Relaxed crystal structures

Pa5Hf (C2/m), relaxed in r2SCAN:
{"group": "C2/m", "cell": {"a": 12.138, "b": 3.181, "c": 7.894, "beta": 108.41}, "sites": [["Pa", "2a", 0, 0, 0], ["Pa", "4i", 0.3278, 0, 0.6668], ["Pa", "4i", 0.3311, 0, 0.1629], ["Hf", "2c", 0, 0, 0.5]]}

Pa3Te (Pm-3m), relaxed in r2SCAN:
{"group": "Pm-3m", "cell": {"a": 4.569}, "sites": [["Pa", "3c", 0, 0.5, 0.5], ["Te", "1a", 0, 0, 0]]}

Pa3Sb (Pm-3m), relaxed in r2SCAN:
{"group": "Pm-3m", "cell": {"a": 4.593}, "sites": [["Pa", "3c", 0, 0.5, 0.5], ["Sb", "1a", 0, 0, 0]]}

Pa3Si (Pm-3m), relaxed in r2SCAN:
{"group": "Pm-3m", "cell": {"a": 4.441}, "sites": [["Pa", "3c", 0, 0.5, 0.5], ["Si", "1a", 0, 0, 0]]}
